Relaxed structures: amorphous Sn42In31Ga27 oxide

A learned potential made each cell by melting and quenching, and DFT then relaxed it at 0 K.

A cell of the glass, with its volume free (Ga10In12O65Sn16), relaxed in r2SCAN+rVV10:
103
Lattice="10.9073 0 0 0 10.9073 0 0 0 10.9073" pbc="T T T"
Sn 6.279 9.232 0.233
O 8.777 2.877 0.332
O 2.985 4.729 0.322
Ga 9.414 10.057 0.315
O 7.704 10.681 0.324
Ga 10.599 6.988 0.7
Sn 1.278 0.345 0.959
O 1.597 9.263 0.981
O 9.546 5.484 1.147
In 7.517 5.679 1.334
Sn 3.423 8.553 1.32
O 0.93 2.236 1.379
O 7.217 7.845 1.44
Sn 10.253 3.421 1.607
O 4.183 6.698 1.719
O 1.351 6.863 1.681
O 5.052 9.807 1.735
O 6.067 1.777 1.807
O 10.331 10.547 1.801
O 5.879 4.757 2.232
Sn 2.548 5.281 2.211
O 9.945 7.749 2.5
O 2.53 0.625 2.643
Ga 5.182 3.095 2.76
O 3.379 3.484 2.847
O 0.778 4.431 2.766
Ga 0.88 8.191 3.065
In 5.93 0.223 3.202
O 9.096 3.914 3.241
O 2.86 8.54 3.232
O 7.835 10.257 3.155
Sn 7.938 8.231 3.334
O 10.394 1.705 3.453
Sn 5.114 6.249 3.471
In 1.615 2.418 3.58
In 10.14 5.764 3.615
O 7.858 6.245 3.655
Sn 9.824 10.727 3.746
O 5.906 8.018 4.036
O 0.693 9.816 4.046
O 3.214 5.932 4.079
Sn 2.698 10.281 4.188
O 5.539 2.111 4.308
O 0.786 6.928 4.473
O 9.248 8.794 4.802
O 4.674 10.59 4.835
O 5.75 5.052 4.97
In 9.508 2.753 5.073
O 2.392 1.047 5.343
O 0.629 3.218 5.356
Ga 7.555 5.423 5.496
O 9.274 0.533 5.575
O 9.482 5.518 5.61
Ga 2.263 7.141 5.59
Sn 4.362 1.557 5.838
O 2.757 8.989 5.765
O 3.559 3.419 6.132
O 7.833 3.571 6.061
In 5.408 8.24 6.06
Ga 4.567 4.953 6.433
O 3.928 6.701 6.449
O 7.001 9.605 6.43
Sn 9.038 9.642 6.592
O 6.923 6.74 6.714
In 1.666 2.948 7.098
O 1.104 7.348 7.133
O 5.927 1.374 7.155
Sn 10.472 6.133 7.173
In 2.282 10.205 7.336
Ga 6.804 3.019 7.482
O 0.101 10.189 7.505
O 3.3 1.059 7.701
O 9.402 7.897 7.739
O 0.841 4.748 7.848
O 4.665 9.217 7.774
O 5.602 4.384 7.877
O 10.555 2.326 8.099
Sn 6.392 10.442 8.144
O 8.488 10.761 8.256
Ga 10.159 0.621 8.541
O 9.085 5.308 8.485
In 7.626 6.867 8.677
O 7.814 2.564 8.939
Ga 3.719 7.989 8.897
O 2.71 3.293 8.951
O 3.454 6.164 9.038
In 0.269 8.487 9.014
O 2.237 9.056 9.024
O 6.917 8.745 9.3
Sn 9.518 3.563 9.38
Sn 3.845 1.707 9.58
Sn 1.745 4.998 9.672
O 5.567 0.334 9.787
In 4.867 4.931 9.971
O 0.59 6.627 9.954
O 10.703 0.089 10.212
O 5.219 2.93 10.329
O 6.74 5.79 10.287
O 0.169 3.973 10.521
O 4.516 8.357 10.546
O 2.753 0.514 10.576
O 9.726 8.356 10.603
In 6.965 1.787 10.842

A cell of the glass, with its volume free (Ga10In12O65Sn16), relaxed in r2SCAN+rVV10:
103
Lattice="10.8995 0 0 0 10.8995 0 0 0 10.8995" pbc="T T T"
O 6.711 10.815 0.009
O 5.654 4.458 0.086
O 2.786 4.667 0.235
Ga 5.949 1.516 0.321
Sn 6.256 6.467 0.381
O 0.313 3.078 0.598
O 6.889 8.421 0.834
O 9.667 0.716 0.864
O 4.231 1.852 0.853
Ga 4.149 3.714 0.945
Ga 1.005 4.865 1.026
Sn 8.257 10.042 1.006
O 7.997 5.862 1.073
O 0.016 6.535 1.111
O 3.834 9.905 1.073
Ga 8.126 3.998 1.539
O 1.142 0.15 1.595
O 6.953 2.424 1.612
O 9.492 8.676 1.676
Ga 0.203 1.75 1.957
Sn 4.067 8.157 2.003
In 3.129 0.636 2.303
O 5.22 6.48 2.284
Sn 9.276 6.732 2.304
In 0.544 9.14 2.345
O 9.681 4.641 2.519
O 2.226 7.931 2.625
O 1.641 5.144 2.713
O 1.881 2.312 2.754
O 4.306 3.745 2.796
O 7.64 10.776 2.781
O 7.094 4.446 3.089
O 9.819 2.084 3.266
Sn 6.005 2.769 3.423
O 10.547 7.529 3.639
O 4.953 1.021 3.753
O 7.855 7.052 3.827
O 4.758 8.758 3.801
Sn 2.513 3.819 3.914
O 10.581 10.264 3.951
Ga 9.959 3.733 4.11
Sn 6.137 6.004 4.06
In 1.443 6.636 4.227
In 6.217 10.115 4.23
Sn 8.953 0.529 4.287
O 2.607 0 4.403
O 7.386 1.873 4.679
O 0.703 3.94 4.944
O 3.121 5.536 4.943
O 5.685 4.231 5.059
O 8.014 9.852 5.217
In 9.185 8.042 5.251
O 1.834 8.35 5.447
O 3.323 2.896 5.489
Sn 3.861 0.987 5.639
O 9.031 4.276 5.604
In 0.849 10.591 5.647
O 5.453 6.976 5.764
In 3.86 8.426 5.882
O 10.002 1.16 5.958
O 10.699 6.629 5.964
In 7.286 3.298 6.213
O 5.017 10.196 6.22
In 4.128 4.528 6.623
In 10.815 4.697 6.747
O 5.386 1.787 6.802
O 10.404 9.275 6.816
O 2.215 0.773 6.915
O 8.142 7.49 6.989
Sn 0.915 7.744 7.289
O 1.582 5.795 7.517
O 6.219 4.495 7.553
Ga 9.267 1.298 7.65
In 6.278 6.758 7.748
O 2.574 8.815 7.805
O 7.913 10.873 7.839
O 8.278 2.826 8.001
Sn 5.951 0.367 8.07
O 4.213 6.013 8.141
O 0.06 3.202 8.251
Sn 8.728 8.903 8.284
O 2.939 3.461 8.414
Sn 1.674 1.882 8.457
O 10.695 0.783 8.692
O 10.372 7.596 8.79
O 6.687 8.656 8.802
Sn 2.596 5.381 9.217
Sn 6.941 3.889 9.33
O 4.671 10.336 9.282
O 6.066 2.051 9.45
O 7.128 5.969 9.502
In 2.854 9.298 9.849
O 1.987 0.536 9.915
Ga 10.304 3.682 9.959
O 0.501 5.185 9.985
O 2.186 7.187 9.962
O 9.209 9.723 10.041
Ga 0.362 7.26 10.367
Ga 5.8 9.228 10.371
Sn 0.075 10.804 10.479
O 8.564 3.611 10.58
O 4.636 7.69 10.848
O 0.911 9.053 10.898

A cell of the glass, with its volume free (Ga11In11O65Sn16), relaxed in r2SCAN+rVV10:
103
Lattice="10.9242 0 0 0 10.9242 0 0 0 10.9242" pbc="T T T"
O 6.777 7.332 0.018
O 5.904 10.12 0.346
O 3.063 0.849 0.405
O 8.978 5.5 0.358
O 0.373 2.99 0.642
O 3.803 6.065 0.68
O 10.219 7.848 0.776
Ga 2.464 10.078 0.945
O 8.235 0.98 1.035
In 5.759 5.6 1.002
Ga 8.421 7.236 0.999
O 1.134 5.916 1.335
O 5.328 1.695 1.385
O 7.278 3.687 1.403
O 2.968 3.294 1.486
In 9.58 10.37 1.686
O 0.909 9.846 1.851
O 8.118 8.884 1.966
Ga 6.473 9.704 2.023
Ga 7.029 1.804 2.175
Sn 2.816 5.261 2.336
Sn 3.599 1.545 2.422
Sn 0.581 7.624 2.361
O 3.669 10.3 2.38
O 7.421 6.318 2.452
In 0.305 2.626 2.639
O 5.461 8.389 2.802
O 4.759 5.02 2.89
O 2.539 7.371 2.975
O 1.751 1.215 3.111
O 6.79 0.16 3.186
Sn 7.893 4.496 3.162
O 9.757 3.989 3.322
O 10.086 0.818 3.413
O 10.466 9.071 3.521
O 1.523 4.208 3.666
O 6.904 2.86 3.757
O 10.544 6.518 3.848
Ga 0.813 10.628 3.75
Sn 3.779 8.866 3.859
O 3.992 2.311 4.225
In 6.618 7.455 4.262
O 2.056 9.475 4.643
In 5.233 3.917 4.697
O 6.881 5.29 4.842
Sn 10.912 4.731 4.892
Ga 9.926 8.058 4.925
O 4.603 10.73 4.981
Ga 6.479 10.917 5.011
O 4.671 7.558 5.095
Sn 9.515 0.87 5.548
O 8.332 7.326 5.491
O 0.559 0.3 5.658
O 10.233 2.862 5.74
O 3.887 5.148 5.726
O 6.657 9.225 5.668
O 7.597 1.137 5.867
O 9.351 9.733 5.929
Sn 3.734 1.316 5.987
O 0.305 7.678 6.173
O 9.496 5.286 6.34
Ga 1.486 9.072 6.363
Ga 7.659 5.642 6.526
O 1.148 5.138 6.564
O 2.227 2.507 6.737
O 5.031 2.689 6.699
Ga 2.746 4.277 6.928
Sn 4.479 6.785 6.94
O 2.863 7.998 7.113
Sn 8.019 8.738 7.071
O 2.802 10.913 7.12
O 6.514 6.934 7.305
O 7.307 4.076 7.502
Sn 0.969 0.916 7.587
O 9.817 1.164 7.711
In 9.344 3.318 7.677
Sn 10.783 6.361 7.658
O 0.872 9.753 8.068
O 3.983 5.111 8.212
O 9.389 7.752 8.286
Sn 5.635 3.424 8.526
In 3.007 9.413 8.683
O 10.158 4.876 8.798
O 7.457 9.677 8.756
O 4.482 7.653 9.038
O 4.758 10.354 9.094
O 0.998 6.973 9.218
O 1.264 1.377 9.426
O 6.558 1.698 9.364
O 4.074 2.53 9.573
O 8.944 2.848 9.726
O 1.856 4.451 9.744
In 8.528 0.817 9.757
In 2.909 6.275 9.808
In 10.845 8.742 9.76
Sn 6.006 8.762 9.764
O 6.265 4.596 10.063
Sn 5.035 0.923 10.423
O 2.204 8.899 10.528
O 9.867 10.368 10.504
Sn 2.191 2.679 10.559
Ga 7.975 4.073 10.623
In 0.005 4.948 10.738

A cell of the glass, with its volume free (Ga10In12O65Sn16), relaxed in r2SCAN+rVV10:
103
Lattice="10.9406 0 0 0 10.9406 0 0 0 10.9406" pbc="T T T"
In 5.27 1.254 0.093
Ga 2.656 10.16 0.074
O 9.781 7.505 0.151
O 3.19 4.843 0.505
O 6.497 4.931 0.565
Sn 7.985 6.587 0.621
O 3.597 8.688 0.559
O 1.338 6.897 0.723
In 10.435 10.701 0.705
O 8.467 10.135 0.775
O 10.289 1.796 0.863
O 7.024 1.584 1.223
Sn 7.87 3.43 1.348
O 4.374 2.575 1.542
Sn 1.424 4.994 1.486
O 2.954 0.091 1.642
O 4.958 6.841 1.63
O 5.827 10.005 1.607
O 8.916 5.163 1.74
O 0.601 9.494 1.937
In 4.81 4.728 1.983
In 10.615 7.675 2.135
O 8.233 7.719 2.236
O 1.271 3.186 2.275
Sn 7.443 10.903 2.393
Sn 2.814 1.902 2.474
Sn 4.459 8.717 2.505
Ga 10.519 1.962 2.79
O 6.523 3.891 2.92
O 9.427 0.283 3.018
O 8.922 2.918 2.983
O 0.43 5.872 3.125
O 2.553 8.117 3.139
O 1.178 0.859 3.198
Ga 1.936 9.937 3.215
O 3.44 4.954 3.602
Ga 7.249 7.716 3.772
O 3.887 10.287 3.849
In 9.445 4.793 3.852
O 6.573 0.919 3.992
O 5.498 8.078 4.098
O 10.137 8.442 4.114
O 7.596 9.566 4.138
Ga 6.907 2.668 4.242
O 3.074 2.228 4.528
O 7.777 6.11 4.537
In 2.301 6.593 4.514
Ga 9.367 10.097 4.496
O 10.778 2.506 4.708
O 1.285 10.187 5.057
In 5.58 10.321 5.12
Sn 1.395 1.311 5.196
O 8.21 3.491 5.406
O 5.599 3.201 5.494
Sn 3.72 4.011 5.453
Ga 10.026 7.418 5.615
O 9.998 5.573 5.738
O 1.921 4.881 5.79
O 9.339 0.232 5.999
Sn 6.904 4.993 6.03
O 4.962 5.601 5.957
O 3.338 7.835 6.009
O 0.877 7.34 6.115
In 9.723 2.325 6.628
Sn 1.908 9.047 6.606
O 9 8.47 6.681
O 5.822 9.236 6.863
O 5.509 0.837 7.044
O 0.954 1.721 7.009
In 5.016 7.307 7.146
Sn 0.519 5.328 7.165
O 7.051 6.573 7.278
O 3.68 3.339 7.398
O 3.037 10.526 7.359
Ga 5.376 2.563 7.544
O 6.851 3.767 7.687
O 0.527 9.754 7.843
Sn 9.541 10.192 7.757
O 10.326 3.845 7.937
Ga 8.467 7.303 8.241
O 10.306 6.724 8.291
Sn 4.858 10.312 8.301
O 9.668 1.107 8.56
In 1.708 0.747 8.663
O 1.734 5.659 8.781
O 4.329 8.346 8.895
O 8.488 9.058 9.052
O 4.894 5.66 9.298
In 3.141 4.044 9.406
Sn 6.694 4.461 9.532
O 5.229 2.88 9.572
O 8.085 5.972 9.609
O 1.634 2.56 9.7
O 6.257 10.812 9.692
O 3.686 0.301 9.829
In 10.391 2.856 9.903
Sn 0.231 6.437 10.058
O 8.262 3.307 10.309
O 1.03 10.468 10.272
Ga 7.319 9.549 10.44
Sn 4.657 7.232 10.58
O 6.6 7.868 10.689
O 0.074 4.639 10.927

A cell of the glass, with its volume free (Ga10In12O65Sn16), relaxed in r2SCAN+rVV10:
103
Lattice="10.8952 0 0 0 10.8952 0 0 0 10.8952" pbc="T T T"
O 4.127 0.022 0.015
O 8.542 7.178 0.06
Sn 10.436 7.826 0.078
O 3.534 5.162 0.171
O 8.118 3.255 0.491
Sn 8.153 5.252 0.501
O 6.743 0.82 0.616
Sn 1.546 4.542 0.727
In 4.532 7.069 0.691
O 9.033 9.637 0.667
O 2.27 2.644 0.81
O 2.83 8.237 0.868
O 5.296 2.989 1.201
Sn 0.522 1.649 1.403
O 6.518 6.308 1.492
In 7.543 8.326 1.476
O 1.65 10.822 1.529
O 10.776 3.53 1.577
Ga 7.025 2.541 1.777
O 0.108 8.166 1.929
O 5.674 9.098 1.864
Ga 5.865 0.022 2.261
O 8.865 5.647 2.346
O 9.9 0.719 2.357
In 3.657 2.627 2.36
Ga 10.194 9.758 2.397
O 1.34 5.47 2.461
O 4.204 6.818 2.812
In 2.033 7.389 2.763
O 4.242 0.71 2.862
O 7.175 1.146 3.07
O 6.886 3.777 3.2
O 8.592 9.084 3.159
O 1.646 1.761 3.4
In 10.323 4.536 3.419
Sn 7 5.755 3.452
Sn 2.456 10.803 3.532
Ga 4.909 8.379 3.587
Ga 8.89 1.206 3.835
O 3.39 3.926 3.829
O 3.121 8.974 3.835
O 0.554 10.024 3.875
O 6.601 7.617 4.189
O 5.826 10.038 4.325
O 9.238 2.862 4.444
O 0.498 7.185 4.393
O 8.546 5.453 4.846
Sn 7.645 9.241 4.938
O 0.742 4.258 5.041
In 2.151 2.724 5.228
Ga 4.194 4.892 5.176
O 5.971 5.202 5.154
O 9.028 10.799 5.176
In 7.357 3.523 5.343
Sn 0.107 8.916 5.42
O 3.11 0.568 5.516
O 3.112 6.341 5.588
Sn 1.15 5.992 5.886
O 9.132 8.174 5.932
In 5.26 0.347 5.99
O 6.882 1.705 6.147
O 3.854 3.418 6.292
Sn 8.536 6.281 6.624
O 0.717 10.411 6.745
O 1.122 7.883 6.827
O 7.023 9.96 6.792
O 4.722 8.582 6.908
O 10.301 5.542 7.025
In 8.544 0.69 7.116
Ga 2.504 0.496 7.396
O 1.713 2.251 7.351
O 7.48 4.61 7.395
In 3.298 7.295 7.639
O 1.862 5.562 7.837
O 7.25 7.169 7.831
O 4.406 0.388 7.926
O 9.726 2.289 7.926
O 4.422 5.486 8.053
In 3.105 3.775 8.182
Sn 6.112 8.8 8.262
Sn 0.463 9.333 8.441
Ga 6.119 5.823 8.53
O 9.439 10.327 8.597
Ga 0.413 1.974 8.909
Sn 0.143 5.532 8.904
O 10.401 7.56 8.929
O 2.475 8.856 8.875
O 7.358 1.464 9.025
In 8.21 3.354 8.979
O 1.615 0.43 9.104
O 4.566 2.745 9.386
O 1.08 3.725 9.567
Sn 5.417 0.871 9.711
O 9.3 4.941 9.7
O 5.398 7.421 9.651
O 6.676 10.02 9.679
O 6.537 4.798 10.027
Sn 8.537 0.196 10.291
O 10.3 1.384 10.54
O 0.477 9.498 10.453
Ga 4.93 4.019 10.659
O 0.731 6.161 10.73
Sn 2.462 9.906 10.704
